Relaxed surfaces of Fe3In3Sn4 (Im-3m)

Miller indices refer to the conventional cell with roughly a = 9.5 Å. A slab's termination, or an adsorbate's site, needn't be the most stable one. Unless it was free, the lattice is the bulk crystal's, which may come from another functional.

A (111) slab (24 Fe, 24 In and 32 Sn atoms, net moment 0.9 μB), relaxed in r2SCAN with the first 38 atoms held:
80
Lattice="13.2969 0 0 6.6485 11.5599 0 0 0 25.0526" pbc="T T F"
Fe 10.879 9.171 10.548
Fe 15.715 9.171 10.548
Fe 13.297 4.977 10.555
Sn 6.648 1.435 10.71
Sn 4.485 5.146 10.674
Sn 8.812 5.146 10.674
In 3.324 0.067 11.167
In 9.973 0.067 11.167
In 11.632 2.955 11.169
In 14.962 2.955 11.169
In 8.314 8.738 11.164
In 18.28 8.738 11.164
Sn 13.297 10.258 11.623
Sn 11.133 6.547 11.659
Sn 15.46 6.547 11.659
Fe 4.231 2.522 11.785
Fe 9.066 2.522 11.785
Fe 6.648 6.716 11.778
Sn 6.648 3.901 12.444
Sn 13.297 0.1 12.609
Fe 2.418 1.479 13.268
Fe 10.879 1.479 13.268
Fe 6.648 8.845 13.275
Sn 13.297 5.303 13.429
Sn 11.133 9.014 13.393
Sn 15.46 9.014 13.393
In 4.983 1.047 13.883
In 8.314 1.047 13.883
In 3.324 3.935 13.886
In 9.973 3.935 13.886
In 4.983 6.823 13.889
In 8.314 6.823 13.889
Sn 13.297 2.566 14.343
Sn 8.812 10.415 14.379
Sn 17.782 10.415 14.379
Fe 10.879 6.39 14.504
Fe 15.715 6.39 14.504
Fe 13.297 10.584 14.497
Sn 6.648 3.955 6.95
Sn 2.013 1.236 8.033
Sn 11.284 1.236 8.033
Fe 6.648 1.344 8.023
Fe 4.431 5.258 8.003
Fe 8.866 5.258 8.003
Sn 6.648 9.35 7.994
In 11.491 4.772 8.415
In 15.103 4.772 8.415
In 9.788 7.749 8.382
In 16.806 7.749 8.382
In 11.586 10.849 8.405
In 15.008 10.849 8.405
Sn 4.467 2.688 8.787
Sn 8.83 2.688 8.787
Sn 6.648 6.507 8.881
Fe 13.297 2.9 9.093
Fe 9.086 10.238 9.081
Fe 17.508 10.238 9.081
Sn 13.297 7.883 9.685
Sn 13.297 0.053 9.807
Sn 6.648 3.948 15.245
Sn 13.297 7.678 15.367
Fe 6.648 1.101 15.96
Fe 4.211 5.323 15.971
Fe 9.086 5.323 15.971
Sn 6.648 9.054 16.172
Sn 2.182 1.313 16.266
Sn 11.115 1.313 16.266
In 11.586 4.712 16.648
In 15.008 4.712 16.648
In 11.491 10.789 16.637
In 15.103 10.789 16.637
In 9.788 7.813 16.67
In 16.806 7.813 16.67
Fe 13.297 2.657 17.03
Sn 4.636 2.765 17.019
Sn 8.661 2.765 17.019
Sn 6.648 6.211 17.058
Fe 8.866 10.303 17.05
Fe 17.728 10.303 17.05
Sn 13.297 0.046 18.102

A (110) slab (24 Fe, 24 In and 32 Sn atoms, net moment 0.3 μB), relaxed in r2SCAN:
80
Lattice="9.4024 0 0 0 13.3354 0 0 0 27.6752" pbc="T T F"
In 6.905 3.291 7.502
In 6.879 10.011 7.539
Sn 1.465 0.001 8.149
Sn 7.471 0.034 8.22
Sn 2.995 6.672 8.183
Sn 6.381 6.688 8.285
Fe 4.721 4.538 8.387
Fe 4.69 8.826 8.441
Fe 9.068 11.222 8.397
Fe 9.138 2.14 8.466
In 4.294 1.888 8.756
In 0.029 4.811 8.792
In 9.388 8.519 8.772
In 4.326 11.49 8.775
Fe 5.708 0.009 10.268
Fe 1.178 6.678 10.331
Fe 3.299 0.021 10.425
Fe 8.143 6.66 10.42
Sn 1.431 11.111 10.357
Sn 1.476 2.141 10.504
Sn 6.288 4.44 10.538
Sn 3.114 4.696 10.573
Sn 3.11 8.648 10.598
Sn 6.29 8.788 10.617
Sn 7.685 11.459 10.749
Sn 7.735 1.864 10.766
In 0.004 8.433 12.037
In 4.673 1.725 12.072
In 0.002 4.95 12.06
In 4.668 11.66 12.086
Sn 1.701 13.131 12.54
Sn 6.487 6.501 12.609
Fe 4.713 4.263 12.95
Fe 4.689 9.115 12.946
Fe 9.372 2.434 12.966
Sn 3.558 6.683 12.979
Fe 9.374 10.942 12.957
Sn 8.231 0.018 13.156
In 2.356 3.305 13.774
In 2.348 10.071 13.821
In 7.047 3.401 13.901
In 7.055 9.97 13.854
Sn 1.171 6.689 14.519
Sn 5.844 0.024 14.696
Fe 4.689 2.443 14.725
Fe 0.03 4.272 14.709
Fe 0.028 9.1 14.718
Fe 4.713 10.926 14.729
Sn 2.915 0.205 15.066
Sn 7.701 6.911 15.135
In 9.401 1.756 15.616
In 4.729 4.982 15.604
In 4.734 8.382 15.589
In 9.398 11.609 15.638
Sn 1.667 4.843 16.909
Sn 1.717 8.583 16.926
Sn 6.288 2.01 17.102
Sn 3.115 2.266 17.137
Sn 3.113 11.254 17.058
Sn 6.292 11.393 17.077
Sn 7.926 4.566 17.172
Fe 1.259 0.046 17.256
Fe 8.224 0.028 17.344
Fe 6.104 6.685 17.251
Sn 7.971 8.931 17.318
Fe 3.694 6.697 17.408
In 9.374 1.895 18.883
In 5.108 4.818 18.919
In 5.076 8.552 18.9
In 0.015 11.522 18.904
Fe 0.264 4.566 19.209
Fe 4.713 11.215 19.234
Fe 4.681 2.168 19.288
Fe 0.334 8.82 19.278
Sn 3.021 0.018 19.39
Sn 6.407 0.034 19.492
Sn 1.931 6.672 19.455
Sn 7.937 6.705 19.526
In 2.523 10.03 20.136
In 2.498 3.415 20.173

A (100) slab (24 Fe, 24 In and 32 Sn atoms), relaxed in r2SCAN:
80
Lattice="9.4024 0 0 0 9.4024 0 0 0 33.2534" pbc="T T F"
In 4.701 0 6.885
Sn 2.964 2.991 8.167
Sn 6.439 2.991 8.167
Sn 2.964 6.412 8.167
Sn 6.439 6.412 8.167
Fe 0 0 8.486
In 0 2.411 9.409
In 0 6.991 9.409
Fe 4.701 1.285 9.461
Fe 1.319 4.701 9.517
Fe 8.083 4.701 9.517
Fe 4.701 8.118 9.461
In 2.374 0 9.567
In 7.028 0 9.567
Fe 0 0 10.922
Sn 3.199 3.187 11.104
Sn 6.204 3.187 11.104
Sn 3.199 6.216 11.104
Sn 6.204 6.216 11.104
In 4.701 0 11.895
In 0 4.701 11.891
Sn 1.531 1.531 12.739
Sn 7.871 1.531 12.739
Sn 1.531 7.871 12.739
Sn 7.871 7.871 12.739
Fe 4.701 4.701 12.975
Fe 3.418 0 14.267
Fe 5.984 0 14.267
In 4.701 2.346 14.278
Fe 0 3.418 14.262
In 2.345 4.701 14.277
In 7.057 4.701 14.277
Fe 0 5.984 14.262
In 4.701 7.057 14.278
Fe 4.701 4.701 15.567
Sn 1.535 1.536 15.75
Sn 7.867 1.536 15.75
Sn 1.535 7.867 15.75
Sn 7.867 7.867 15.75
In 4.701 0 16.628
In 0 4.701 16.624
Sn 3.166 3.166 17.502
Sn 6.236 3.166 17.502
Sn 3.166 6.237 17.502
Sn 6.236 6.237 17.502
Fe 0 0 17.685
In 2.356 0 18.976
In 7.046 0 18.976
Fe 4.701 1.283 18.99
In 0 2.356 18.974
Fe 1.283 4.701 18.986
Fe 8.119 4.701 18.986
In 0 7.047 18.974
Fe 4.701 8.119 18.99
Fe 0 0 20.277
Sn 3.17 3.17 20.513
Sn 6.232 3.17 20.513
Sn 3.17 6.232 20.513
Sn 6.232 6.232 20.513
In 4.701 0 21.361
In 0 4.701 21.358
Sn 1.503 1.514 22.148
Sn 7.9 1.514 22.148
Sn 1.503 7.888 22.148
Sn 7.9 7.888 22.148
Fe 4.701 4.701 22.33
Fe 3.382 0 23.736
Fe 6.021 0 23.736
In 2.327 4.701 23.685
In 7.075 4.701 23.685
In 4.701 2.29 23.843
Fe 0 3.417 23.791
Fe 0 5.986 23.791
In 4.701 7.112 23.843
Fe 4.701 4.701 24.766
Sn 1.737 1.711 25.086
Sn 7.665 1.711 25.086
Sn 1.737 7.692 25.086
Sn 7.665 7.692 25.086
In 0 4.701 26.367
